Relaxed crystal structures

Fe3Ni4Ga (I4/mmm), relaxed in r2SCAN:
{"group": "I4/mmm", "cell": {"a": 5.128, "c": 6.954}, "sites": [["Ga", "2a", 0, 0, 0], ["Fe", "2b", 0, 0, 0.5], ["Fe", "4c", 0, 0.5, 0], ["Ni", "8f", 0.25, 0.25, 0.25]]}

Fe3Ni4Ga (P4/mmm), relaxed in r2SCAN:
{"group": "P4/mmm", "cell": {"a": 3.633, "c": 6.92}, "sites": [["Ga", "1a", 0, 0, 0], ["Fe", "1c", 0.5, 0.5, 0], ["Fe", "1b", 0, 0, 0.5], ["Fe", "1d", 0.5, 0.5, 0.5], ["Ni", "4i", 0, 0.5, 0.2474]]}
